Relaxed structures from a DFT study of iPrOH adsorbed on bare TiN(111), ending in Ti

They can include metastable forms and reference structures, such as a clean host or a free molecule. Learned potentials proposed many of the starting structures, and made any amorphous part.

A slab (C3H8N36O13Ti48, net moment 7.5 μB), relaxed in r2SCAN+rVV10 with the first 48 atoms held:
108
Lattice="10.3475 0 0 -5.1737 8.9612 0 0 0 29" pbc="T T F"
O 1.725 0 5
O 6.898 0 5
O -0.862 1.494 5
O 4.311 1.494 5
O 1.725 2.987 5
O 6.898 2.987 5
O -0.862 4.481 5
O 4.311 4.481 5
O -3.449 5.974 5
O 1.725 5.974 5
O -0.862 7.468 5
O 4.311 7.468 5
Ti 3.449 0 5.95
Ti 8.623 0 5.95
Ti 0.862 1.494 5.95
Ti 6.036 1.494 5.95
Ti -1.725 2.987 5.95
Ti 3.449 2.987 5.95
Ti 0.862 4.481 5.95
Ti 6.036 4.481 5.95
Ti -1.725 5.974 5.95
Ti 3.449 5.974 5.95
Ti -4.311 7.468 5.95
Ti 0.862 7.468 5.95
N 0 0 7.17
N 5.174 0 7.17
N 2.587 1.494 7.17
N 7.761 1.494 7.17
N 0 2.987 7.17
N 5.174 2.987 7.17
N -2.587 4.481 7.17
N 2.587 4.481 7.17
N 0 5.974 7.17
N 5.174 5.974 7.17
N -2.587 7.468 7.17
N 2.587 7.468 7.17
Ti 1.725 0 8.389
Ti 6.898 0 8.389
Ti -0.862 1.494 8.389
Ti 4.311 1.494 8.389
Ti 1.725 2.987 8.389
Ti 6.898 2.987 8.389
Ti -0.862 4.481 8.389
Ti 4.311 4.481 8.389
Ti -3.449 5.974 8.389
Ti 1.725 5.974 8.389
Ti -0.862 7.468 8.389
Ti 4.311 7.468 8.389
N 3.447 0.003 9.627
N 8.626 0.003 9.63
N 0.864 1.495 9.632
N 6.039 1.499 9.625
N -1.72 2.992 9.63
N 3.452 2.992 9.632
N 0.865 4.481 9.63
N 6.039 4.486 9.63
N -1.722 5.976 9.632
N 3.452 5.975 9.629
N -4.31 7.472 9.632
N 0.866 7.469 9.626
Ti 0.008 0 10.869
Ti 5.179 0.001 10.854
Ti 2.584 1.498 10.866
Ti 7.761 1.499 10.859
Ti 0.001 2.984 10.875
Ti 5.176 2.988 10.868
Ti -2.584 4.479 10.868
Ti 2.59 4.482 10.868
Ti 0.002 5.975 10.868
Ti 5.174 5.979 10.874
Ti -2.59 7.465 10.864
Ti 2.587 7.463 10.861
N 1.736 0.004 12.116
N 6.894 0.004 12.069
N -0.858 1.494 12.082
N 4.316 1.501 12.071
N 1.73 2.985 12.091
N 6.903 2.995 12.093
N -0.86 4.484 12.087
N 4.313 4.485 12.087
N -3.443 5.984 12.091
N 1.728 5.975 12.093
N -0.858 7.469 12.071
N 4.314 7.476 12.079
Ti 3.501 0.01 13.181
Ti 8.606 0.01 13.175
Ti 0.859 1.497 13.249
Ti 6.036 1.498 13.209
Ti -1.709 2.987 13.214
Ti 3.461 2.991 13.208
Ti 0.867 4.474 13.211
Ti 6.042 4.505 13.211
Ti -1.712 5.988 13.207
Ti 3.463 5.994 13.214
Ti 0.863 7.483 13.209
Ti 6.026 7.481 13.245
O -4.051 8.959 14.972
H -4.963 8.951 15.329
H -2.096 8.925 15.607
C -3.075 8.936 16.115
H -3.18 6.792 16.236
H 2.052 2.118 16.269
C 1.936 1.241 16.91
C -3.275 7.662 16.89
H 0.953 1.278 17.387
H -4.26 7.644 17.363
H 2.698 1.276 17.691
H -2.517 7.595 17.672

A slab (C3H8N36O13Ti48, net moment 7.7 μB), relaxed in r2SCAN+rVV10 with the first 48 atoms held:
108
Lattice="10.3475 0 0 -5.1737 8.9612 0 0 0 29" pbc="T T F"
O 1.725 0 5
O 6.898 0 5
O -0.862 1.494 5
O 4.311 1.494 5
O 1.725 2.987 5
O 6.898 2.987 5
O -0.862 4.481 5
O 4.311 4.481 5
O -3.449 5.974 5
O 1.725 5.974 5
O -0.862 7.468 5
O 4.311 7.468 5
Ti 3.449 0 5.95
Ti 8.623 0 5.95
Ti 0.862 1.494 5.95
Ti 6.036 1.494 5.95
Ti -1.725 2.987 5.95
Ti 3.449 2.987 5.95
Ti 0.862 4.481 5.95
Ti 6.036 4.481 5.95
Ti -1.725 5.974 5.95
Ti 3.449 5.974 5.95
Ti -4.311 7.468 5.95
Ti 0.862 7.468 5.95
N 0 0 7.17
N 5.174 0 7.17
N 2.587 1.494 7.17
N 7.761 1.494 7.17
N 0 2.987 7.17
N 5.174 2.987 7.17
N -2.587 4.481 7.17
N 2.587 4.481 7.17
N 0 5.974 7.17
N 5.174 5.974 7.17
N -2.587 7.468 7.17
N 2.587 7.468 7.17
Ti 1.725 0 8.389
Ti 6.898 0 8.389
Ti -0.862 1.494 8.389
Ti 4.311 1.494 8.389
Ti 1.725 2.987 8.389
Ti 6.898 2.987 8.389
Ti -0.862 4.481 8.389
Ti 4.311 4.481 8.389
Ti -3.449 5.974 8.389
Ti 1.725 5.974 8.389
Ti -0.862 7.468 8.389
Ti 4.311 7.468 8.389
N 3.447 0.003 9.631
N 8.628 0.003 9.627
N 0.866 1.495 9.633
N 6.036 1.497 9.625
N -1.72 2.994 9.628
N 3.451 2.989 9.633
N 0.864 4.482 9.63
N 6.038 4.486 9.63
N -1.723 5.979 9.632
N 3.453 5.974 9.627
N -4.308 7.472 9.633
N 0.864 7.47 9.626
Ti 0.012 0 10.867
Ti 5.173 0.001 10.864
Ti 2.584 1.492 10.876
Ti 7.761 1.5 10.851
Ti 0.001 2.984 10.874
Ti 5.175 2.99 10.866
Ti -2.585 4.481 10.864
Ti 2.589 4.481 10.865
Ti 0 5.973 10.866
Ti 5.176 5.98 10.874
Ti -2.589 7.472 10.875
Ti 2.587 7.462 10.854
N 1.742 0.004 12.139
N 6.89 0.005 12.059
N -0.86 1.495 12.075
N 4.316 1.501 12.076
N 1.731 2.985 12.093
N 6.902 2.997 12.084
N -0.86 4.483 12.085
N 4.313 4.487 12.082
N -3.444 5.985 12.094
N 1.727 5.973 12.084
N -0.858 7.47 12.079
N 4.313 7.476 12.075
Ti 3.513 0.011 13.237
Ti 8.593 0.011 13.156
Ti 0.848 1.501 13.244
Ti 6.048 1.504 13.204
Ti -1.714 2.987 13.211
Ti 3.464 2.998 13.205
Ti 0.869 4.477 13.212
Ti 6.04 4.5 13.211
Ti -1.712 5.981 13.203
Ti 3.458 5.992 13.212
Ti 0.877 7.477 13.203
Ti 6.016 7.479 13.247
O 0.949 0.013 15
H -0.016 0.063 15.197
H 3.402 0.926 15.323
H -1.771 8.048 15.383
C 3.152 0.024 15.923
C 1.7 0.032 16.295
H -3.663 6.877 16.594
H 3.806 0.059 16.794
H 1.419 0.98 16.762
C -3.908 7.805 17.116
H 5.364 7.822 17.304
H -3.392 7.818 18.078

A slab (C3H8N36O13Ti48, net moment 7.8 μB), relaxed in r2SCAN+rVV10 with the first 48 atoms held:
108
Lattice="10.3475 0 0 -5.1737 8.9612 0 0 0 29" pbc="T T F"
O 1.725 0 5
O 6.898 0 5
O -0.862 1.494 5
O 4.311 1.494 5
O 1.725 2.987 5
O 6.898 2.987 5
O -0.862 4.481 5
O 4.311 4.481 5
O -3.449 5.974 5
O 1.725 5.974 5
O -0.862 7.468 5
O 4.311 7.468 5
Ti 3.449 0 5.95
Ti 8.623 0 5.95
Ti 0.862 1.494 5.95
Ti 6.036 1.494 5.95
Ti -1.725 2.987 5.95
Ti 3.449 2.987 5.95
Ti 0.862 4.481 5.95
Ti 6.036 4.481 5.95
Ti -1.725 5.974 5.95
Ti 3.449 5.974 5.95
Ti -4.311 7.468 5.95
Ti 0.862 7.468 5.95
N 0 0 7.17
N 5.174 0 7.17
N 2.587 1.494 7.17
N 7.761 1.494 7.17
N 0 2.987 7.17
N 5.174 2.987 7.17
N -2.587 4.481 7.17
N 2.587 4.481 7.17
N 0 5.974 7.17
N 5.174 5.974 7.17
N -2.587 7.468 7.17
N 2.587 7.468 7.17
Ti 1.725 0 8.389
Ti 6.898 0 8.389
Ti -0.862 1.494 8.389
Ti 4.311 1.494 8.389
Ti 1.725 2.987 8.389
Ti 6.898 2.987 8.389
Ti -0.862 4.481 8.389
Ti 4.311 4.481 8.389
Ti -3.449 5.974 8.389
Ti 1.725 5.974 8.389
Ti -0.862 7.468 8.389
Ti 4.311 7.468 8.389
N 3.448 0.001 9.631
N 8.626 0.001 9.625
N 0.865 1.498 9.631
N 6.033 1.497 9.625
N -1.721 2.995 9.624
N 3.447 2.99 9.628
N 0.867 4.486 9.63
N 6.037 4.487 9.628
N -1.721 5.981 9.628
N 3.453 5.977 9.632
N -4.31 7.468 9.632
N 0.864 7.471 9.631
Ti 7.756 1.504 10.845
Ti 5.176 0 10.868
Ti 2.586 1.497 10.867
Ti 0 2.987 10.869
Ti 5.167 2.987 10.862
Ti -2.583 4.487 10.862
Ti 2.592 4.483 10.878
Ti -0.002 5.977 10.867
Ti 5.169 5.983 10.871
Ti -2.589 7.465 10.879
Ti 2.59 7.461 10.867
Ti -5.168 8.957 10.867
N 1.722 0.004 12.092
N 6.891 0.007 12.068
N -0.857 1.509 12.068
N 4.31 1.495 12.087
N 1.729 2.989 12.089
N 6.902 2.989 12.067
N -0.855 4.489 12.087
N 4.317 4.485 12.081
N -3.449 5.977 12.084
N 1.732 5.983 12.093
N -0.859 7.471 12.089
N 4.311 7.478 12.123
Ti 8.599 0.058 13.149
Ti 3.444 0 13.211
Ti 0.857 1.5 13.214
Ti 6.042 1.508 13.211
Ti -1.721 3 13.212
Ti 3.458 2.999 13.212
Ti 0.882 4.496 13.212
Ti 6.059 4.459 13.173
Ti -1.724 5.982 13.213
Ti 3.47 5.969 13.248
Ti -4.303 7.463 13.248
Ti 0.875 7.483 13.214
O 4.713 6.781 15.002
H 4.242 7.575 15.329
H 5.684 5.149 15.755
C 5.173 6.01 16.207
H -3.364 7.163 16.341
H 3.293 4.975 16.351
C 3.96 5.567 16.981
C 6.145 6.865 16.975
H 3.409 6.428 17.37
H 5.656 7.763 17.36
H 4.278 4.954 17.826
H 6.532 6.296 17.823

A slab (C3H8N36O13Ti48, net moment 9.2 μB), relaxed in r2SCAN+rVV10 with the first 48 atoms held:
108
Lattice="10.3475 0 0 -5.1737 8.9612 0 0 0 29" pbc="T T F"
O 1.725 0 5
O 6.898 0 5
O -0.862 1.494 5
O 4.311 1.494 5
O 1.725 2.987 5
O 6.898 2.987 5
O -0.862 4.481 5
O 4.311 4.481 5
O -3.449 5.974 5
O 1.725 5.974 5
O -0.862 7.468 5
O 4.311 7.468 5
Ti 3.449 0 5.95
Ti 8.623 0 5.95
Ti 0.862 1.494 5.95
Ti 6.036 1.494 5.95
Ti -1.725 2.987 5.95
Ti 3.449 2.987 5.95
Ti 0.862 4.481 5.95
Ti 6.036 4.481 5.95
Ti -1.725 5.974 5.95
Ti 3.449 5.974 5.95
Ti -4.311 7.468 5.95
Ti 0.862 7.468 5.95
N 0 0 7.17
N 5.174 0 7.17
N 2.587 1.494 7.17
N 7.761 1.494 7.17
N 0 2.987 7.17
N 5.174 2.987 7.17
N -2.587 4.481 7.17
N 2.587 4.481 7.17
N 0 5.974 7.17
N 5.174 5.974 7.17
N -2.587 7.468 7.17
N 2.587 7.468 7.17
Ti 1.725 0 8.389
Ti 6.898 0 8.389
Ti -0.862 1.494 8.389
Ti 4.311 1.494 8.389
Ti 1.725 2.987 8.389
Ti 6.898 2.987 8.389
Ti -0.862 4.481 8.389
Ti 4.311 4.481 8.389
Ti -3.449 5.974 8.389
Ti 1.725 5.974 8.389
Ti -0.862 7.468 8.389
Ti 4.311 7.468 8.389
N 3.449 0.002 9.63
N 8.628 0.003 9.63
N 0.864 1.494 9.63
N 6.038 1.497 9.626
N -1.723 2.991 9.628
N 3.45 2.989 9.628
N 0.865 4.484 9.626
N 6.037 4.486 9.63
N -1.724 5.979 9.63
N 3.454 5.977 9.63
N -4.31 7.471 9.633
N 0.865 7.471 9.628
Ti 5.175 0 10.862
Ti 2.588 1.497 10.863
Ti 7.763 1.496 10.863
Ti -0.001 2.989 10.867
Ti 5.173 2.987 10.867
Ti -2.586 4.479 10.863
Ti 2.588 4.48 10.864
Ti 0.001 5.976 10.862
Ti 5.18 5.982 10.879
Ti -2.594 7.469 10.882
Ti 2.586 7.468 10.865
Ti -5.168 8.956 10.879
N 1.724 0 12.1
N 6.898 0.005 12.079
N -0.859 1.496 12.081
N 4.316 1.5 12.08
N 1.729 2.993 12.08
N 6.903 2.99 12.08
N -0.859 4.483 12.08
N 4.313 4.487 12.081
N -3.449 5.983 12.1
N 1.725 5.978 12.079
N -0.858 7.473 12.077
N 4.321 7.473 12.095
Ti 3.466 0.013 13.196
Ti 8.617 0.011 13.201
Ti 0.866 1.518 13.203
Ti 6.042 1.505 13.21
Ti -1.716 2.992 13.21
Ti 3.458 3.001 13.211
Ti 0.867 4.491 13.211
Ti 6.04 4.475 13.203
Ti -1.707 5.981 13.196
Ti 3.443 5.983 13.2
Ti 0.868 7.478 13.209
Ti -4.307 7.475 13.302
O -4.225 7.493 15.431
H -3.315 7.479 15.763
H 4.196 7.51 16.017
C 5.161 7.476 16.534
H 5.169 5.324 16.625
H 0.07 0.655 16.759
C 5.306 6.177 17.292
C -4.997 8.719 17.371
H 6.295 6.106 17.754
H -4.007 8.726 17.838
H 4.557 6.122 18.084
H 4.602 8.749 18.165

A slab (C3H8N36O13Ti48, net moment 7.3 μB), relaxed in r2SCAN+rVV10 with the first 48 atoms held:
108
Lattice="10.3475 0 0 -5.1737 8.9612 0 0 0 29" pbc="T T F"
O 1.725 0 5
O 6.898 0 5
O -0.862 1.494 5
O 4.311 1.494 5
O 1.725 2.987 5
O 6.898 2.987 5
O -0.862 4.481 5
O 4.311 4.481 5
O -3.449 5.974 5
O 1.725 5.974 5
O -0.862 7.468 5
O 4.311 7.468 5
Ti 3.449 0 5.95
Ti 8.623 0 5.95
Ti 0.862 1.494 5.95
Ti 6.036 1.494 5.95
Ti -1.725 2.987 5.95
Ti 3.449 2.987 5.95
Ti 0.862 4.481 5.95
Ti 6.036 4.481 5.95
Ti -1.725 5.974 5.95
Ti 3.449 5.974 5.95
Ti -4.311 7.468 5.95
Ti 0.862 7.468 5.95
N 0 0 7.17
N 5.174 0 7.17
N 2.587 1.494 7.17
N 7.761 1.494 7.17
N 0 2.987 7.17
N 5.174 2.987 7.17
N -2.587 4.481 7.17
N 2.587 4.481 7.17
N 0 5.974 7.17
N 5.174 5.974 7.17
N -2.587 7.468 7.17
N 2.587 7.468 7.17
Ti 1.725 0 8.389
Ti 6.898 0 8.389
Ti -0.862 1.494 8.389
Ti 4.311 1.494 8.389
Ti 1.725 2.987 8.389
Ti 6.898 2.987 8.389
Ti -0.862 4.481 8.389
Ti 4.311 4.481 8.389
Ti -3.449 5.974 8.389
Ti 1.725 5.974 8.389
Ti -0.862 7.468 8.389
Ti 4.311 7.468 8.389
N 3.451 0.003 9.631
N 8.621 0.003 9.631
N 0.866 1.494 9.629
N 6.04 1.501 9.631
N -1.719 2.993 9.628
N 3.452 2.987 9.632
N 0.867 4.481 9.631
N 6.038 4.489 9.628
N -1.721 5.981 9.627
N 3.448 5.978 9.629
N -4.313 7.472 9.631
N 0.864 7.471 9.631
Ti 5.178 0.007 10.856
Ti 10.343 0.001 10.867
Ti 2.591 1.487 10.873
Ti 7.763 1.506 10.865
Ti 0.007 2.982 10.87
Ti 5.183 2.996 10.865
Ti -2.583 4.487 10.866
Ti 2.59 4.478 10.867
Ti 0.012 5.971 10.866
Ti 5.166 5.978 10.87
Ti -2.596 7.477 10.866
Ti 2.579 7.468 10.873
N -0.861 7.47 12.039
N 6.897 0.003 12.09
N -0.855 1.498 12.096
N 4.314 1.494 12.091
N 1.732 2.984 12.085
N 6.918 3.021 12.068
N -0.852 4.485 12.078
N 4.311 4.489 12.096
N -3.451 5.986 12.078
N 1.718 5.982 12.093
N 4.305 7.473 12.085
N -3.44 8.96 12.094
Ti 8.62 0.005 13.207
Ti 0.891 1.483 13.211
Ti 6.047 1.513 13.179
Ti -1.718 3.012 13.202
Ti 3.454 2.988 13.207
Ti 0.885 4.478 13.2
Ti 6.054 4.499 13.202
Ti -1.719 5.984 13.23
Ti 3.425 5.994 13.211
Ti 6.022 7.486 13.2
Ti 0.802 7.495 13.273
Ti -1.669 8.921 13.276
H 5.291 0.208 14.198
O -0.96 7.287 14.587
C -0.905 7.359 16.041
H 0.766 5.991 16.158
H -2.766 8.455 16.174
H -2.932 6.695 16.347
H -0.292 8.241 16.263
H -0.826 5.227 16.353
C -0.233 6.116 16.585
C -2.302 7.556 16.589
H -0.133 6.194 17.669
H -2.262 7.663 17.675

A slab (C3H8N36O13Ti48, net moment 5.2 μB), relaxed in rev-vdW-DF2 with the first 48 atoms held:
108
Lattice="10.362 0 0 -5.181 8.9737 0 0 0 29.0406" pbc="T T F"
O 1.727 0 5.007
O 6.908 0 5.007
O -0.863 1.496 5.007
O 4.317 1.496 5.007
O 1.727 2.991 5.007
O 6.908 2.991 5.007
O -0.863 4.487 5.007
O 4.317 4.487 5.007
O -3.454 5.982 5.007
O 1.727 5.982 5.007
O -0.863 7.479 5.007
O 4.317 7.479 5.007
Ti 3.454 0 5.958
Ti 8.635 0 5.958
Ti 0.863 1.496 5.958
Ti 6.045 1.496 5.958
Ti -1.727 2.991 5.958
Ti 3.454 2.991 5.958
Ti 0.863 4.487 5.958
Ti 6.045 4.487 5.958
Ti -1.727 5.982 5.958
Ti 3.454 5.982 5.958
Ti -4.317 7.479 5.958
Ti 0.863 7.479 5.958
N 0 0 7.18
N 5.181 0 7.18
N 2.591 1.496 7.18
N 7.772 1.496 7.18
N 0 2.991 7.18
N 5.181 2.991 7.18
N -2.591 4.487 7.18
N 2.591 4.487 7.18
N 0 5.982 7.18
N 5.181 5.982 7.18
N -2.591 7.479 7.18
N 2.591 7.479 7.18
Ti 1.727 0 8.401
Ti 6.908 0 8.401
Ti -0.863 1.496 8.401
Ti 4.317 1.496 8.401
Ti 1.727 2.991 8.401
Ti 6.908 2.991 8.401
Ti -0.863 4.487 8.401
Ti 4.317 4.487 8.401
Ti -3.454 5.982 8.401
Ti 1.727 5.982 8.401
Ti -0.863 7.479 8.401
Ti 4.317 7.479 8.401
N 3.451 0.003 9.639
N 8.637 0.003 9.64
N 0.865 1.497 9.644
N 6.047 1.501 9.637
N -1.722 2.997 9.641
N 3.457 2.996 9.643
N 0.866 4.487 9.642
N 6.047 4.493 9.642
N -1.724 5.984 9.642
N 3.458 5.983 9.641
N -4.316 7.483 9.644
N 0.866 7.479 9.637
Ti 0.005 0.001 10.884
Ti 5.185 0.002 10.868
Ti 2.588 1.502 10.881
Ti 7.771 1.502 10.871
Ti 0.001 2.988 10.888
Ti 5.183 2.994 10.88
Ti -2.587 4.487 10.882
Ti 2.595 4.489 10.882
Ti 0.002 5.982 10.881
Ti 5.182 5.989 10.887
Ti -2.593 7.474 10.879
Ti 2.589 7.474 10.872
N 1.737 0.004 12.135
N 6.899 0.004 12.095
N -0.861 1.494 12.108
N 4.322 1.506 12.097
N 1.733 2.99 12.117
N 6.911 2.999 12.116
N -0.86 4.488 12.115
N 4.321 4.494 12.115
N -3.448 5.993 12.117
N 1.73 5.983 12.116
N -0.859 7.477 12.098
N 4.319 7.488 12.106
Ti 3.503 0.009 13.19
Ti 8.606 0.009 13.177
Ti 6.044 1.504 13.216
Ti -1.718 2.987 13.221
Ti 3.467 2.997 13.216
Ti 0.873 4.48 13.216
Ti 6.054 4.51 13.216
Ti -1.714 5.992 13.214
Ti 3.463 6.004 13.221
Ti 0.864 7.487 13.216
Ti 0.859 1.496 13.258
Ti -4.326 7.492 13.255
O 1.04 0.002 14.998
H -5.072 8.972 15.344
H -2.187 8.952 15.654
C -3.177 8.963 16.161
H 1.961 2.145 16.297
H -3.266 6.808 16.287
C 1.833 1.266 16.948
C -3.377 7.687 16.942
H 0.837 1.311 17.417
H -4.374 7.661 17.409
H 2.591 1.307 17.744
H -2.621 7.626 17.74

A slab (C3H8N36O13Ti48, net moment 5 μB), relaxed in vdW-DF2 with the first 48 atoms held:
108
Lattice="10.6041 0 0 -5.3021 9.1834 0 0 0 29.7192" pbc="T T F"
O 1.768 0 5.124
O 7.069 0 5.124
O -0.883 1.531 5.124
O 4.418 1.531 5.124
O 1.768 3.061 5.124
O 7.069 3.061 5.124
O -0.883 4.592 5.124
O 4.418 4.592 5.124
O -3.535 6.122 5.124
O 1.768 6.122 5.124
O -0.883 7.653 5.124
O 4.418 7.653 5.124
Ti 3.534 0 6.098
Ti 8.837 0 6.098
Ti 0.883 1.531 6.098
Ti 6.186 1.531 6.098
Ti -1.768 3.061 6.098
Ti 3.534 3.061 6.098
Ti 0.883 4.592 6.098
Ti 6.186 4.592 6.098
Ti -1.768 6.122 6.098
Ti 3.534 6.122 6.098
Ti -4.418 7.653 6.098
Ti 0.883 7.653 6.098
N 0 0 7.348
N 5.302 0 7.348
N 2.651 1.531 7.348
N 7.953 1.531 7.348
N 0 3.061 7.348
N 5.302 3.061 7.348
N -2.651 4.592 7.348
N 2.651 4.592 7.348
N 0 6.122 7.348
N 5.302 6.122 7.348
N -2.651 7.653 7.348
N 2.651 7.653 7.348
Ti 1.768 0 8.597
Ti 7.069 0 8.597
Ti -0.883 1.531 8.597
Ti 4.418 1.531 8.597
Ti 1.768 3.061 8.597
Ti 7.069 3.061 8.597
Ti -0.883 4.592 8.597
Ti 4.418 4.592 8.597
Ti -3.535 6.122 8.597
Ti 1.768 6.122 8.597
Ti -0.883 7.653 8.597
Ti 4.418 7.653 8.597
N 3.531 0.003 9.861
N 8.84 0.003 9.861
N 0.885 1.531 9.868
N 6.188 1.536 9.857
N -1.763 3.067 9.862
N 3.537 3.065 9.865
N 0.885 4.59 9.863
N 6.188 4.598 9.863
N -1.765 6.124 9.865
N 3.538 6.122 9.862
N -4.417 7.658 9.868
N 0.886 7.653 9.858
Ti 0.009 0 11.142
Ti 5.31 0.001 11.116
Ti 2.645 1.536 11.135
Ti 7.952 1.539 11.118
Ti 0 3.054 11.142
Ti 5.303 3.063 11.132
Ti -2.647 4.59 11.132
Ti 2.656 4.594 11.132
Ti 0.001 6.122 11.132
Ti 5.303 6.13 11.141
Ti -2.658 7.649 11.133
Ti 2.649 7.645 11.119
N 1.777 0.003 12.43
N 7.059 0.003 12.373
N -0.881 1.528 12.391
N 4.424 1.541 12.376
N 1.773 3.06 12.396
N 7.071 3.07 12.397
N -0.881 4.592 12.398
N 4.42 4.598 12.397
N -3.529 6.131 12.397
N 1.769 6.12 12.397
N -0.878 7.65 12.376
N 4.421 7.662 12.389
Ti 3.595 0.008 13.489
Ti 8.794 0.008 13.473
Ti 6.187 1.541 13.525
Ti -1.76 3.055 13.529
Ti 3.547 3.064 13.527
Ti 0.892 4.582 13.522
Ti 6.194 4.618 13.522
Ti -1.755 6.134 13.525
Ti 3.543 6.144 13.529
Ti 0.886 7.659 13.525
Ti 0.881 1.54 13.579
Ti 6.179 7.657 13.578
O 0.945 0.003 15.391
H -5.294 9.182 15.7
H -2.449 9.18 16.195
C -3.446 9.182 16.647
H 1.786 2.159 16.799
H -3.526 7.02 16.791
C 1.612 1.283 17.426
C -3.696 7.896 17.421
H 0.59 1.321 17.813
H 5.886 7.861 17.808
H 2.3 1.321 18.274
H -3.008 7.851 18.269

A slab (C3H8N36O13Ti48, net moment 3.7 μB), relaxed in rev-vdW-DF2 with the first 48 atoms held:
108
Lattice="10.362 0 0 -5.181 8.9737 0 0 0 29.0406" pbc="T T F"
O 1.727 0 5.007
O 6.908 0 5.007
O -0.863 1.496 5.007
O 4.317 1.496 5.007
O 1.727 2.991 5.007
O 6.908 2.991 5.007
O -0.863 4.487 5.007
O 4.317 4.487 5.007
O -3.454 5.982 5.007
O 1.727 5.982 5.007
O -0.863 7.479 5.007
O 4.317 7.479 5.007
Ti 3.454 0 5.958
Ti 8.635 0 5.958
Ti 0.863 1.496 5.958
Ti 6.045 1.496 5.958
Ti -1.727 2.991 5.958
Ti 3.454 2.991 5.958
Ti 0.863 4.487 5.958
Ti 6.045 4.487 5.958
Ti -1.727 5.982 5.958
Ti 3.454 5.982 5.958
Ti -4.317 7.479 5.958
Ti 0.863 7.479 5.958
N 0 0 7.18
N 5.181 0 7.18
N 2.591 1.496 7.18
N 7.772 1.496 7.18
N 0 2.991 7.18
N 5.181 2.991 7.18
N -2.591 4.487 7.18
N 2.591 4.487 7.18
N 0 5.982 7.18
N 5.181 5.982 7.18
N -2.591 7.479 7.18
N 2.591 7.479 7.18
Ti 1.727 0 8.401
Ti 6.908 0 8.401
Ti -0.863 1.496 8.401
Ti 4.317 1.496 8.401
Ti 1.727 2.991 8.401
Ti 6.908 2.991 8.401
Ti -0.863 4.487 8.401
Ti 4.317 4.487 8.401
Ti -3.454 5.982 8.401
Ti 1.727 5.982 8.401
Ti -0.863 7.479 8.401
Ti 4.317 7.479 8.401
N 3.453 0.004 9.638
N 8.639 0.004 9.642
N 0.864 1.497 9.643
N 6.047 1.498 9.639
N -1.724 2.993 9.638
N 3.455 2.993 9.641
N 0.865 4.49 9.64
N 6.046 4.489 9.639
N -1.725 5.986 9.64
N 3.457 5.986 9.637
N -4.317 7.483 9.642
N 0.865 7.481 9.639
Ti -0.001 0.004 10.883
Ti 2.587 1.499 10.884
Ti 7.775 1.493 10.88
Ti 0.005 2.991 10.881
Ti 5.182 2.992 10.879
Ti -2.588 4.486 10.876
Ti 2.597 4.492 10.879
Ti 0.002 5.99 10.884
Ti 5.186 5.982 10.88
Ti -2.596 7.477 10.877
Ti 2.59 7.483 10.868
Ti -0.003 8.972 10.875
N 1.738 0.007 12.119
N 6.902 0.01 12.104
N -0.862 1.514 12.115
N 4.321 1.504 12.107
N 1.732 2.999 12.112
N 6.907 3 12.108
N -0.861 4.494 12.108
N 4.324 4.478 12.109
N -3.444 5.978 12.109
N 1.724 5.982 12.107
N -0.865 7.481 12.107
N 4.321 7.477 12.109
Ti 3.493 0.005 13.205
Ti 0.838 1.471 13.245
Ti 6.056 1.507 13.207
Ti -1.737 3.019 13.205
Ti 3.447 2.993 13.214
Ti 0.861 4.474 13.213
Ti 6.041 4.513 13.211
Ti -1.727 6.004 13.209
Ti 3.436 5.984 13.201
Ti -4.323 7.512 13.232
Ti 0.903 7.494 13.213
Ti 3.485 8.963 13.237
H 2.605 7.474 14.235
O -5.149 8.971 14.535
C 5.156 8.851 16.009
H 8.429 0.914 16.125
H -3.169 8.106 16.134
H 4.708 7.859 16.192
H 1.854 0.899 16.363
H -0.504 1.961 16.356
C 9.438 0.964 16.566
C -3.798 8.899 16.572
H 9.343 0.845 17.655
H -3.829 8.752 17.661
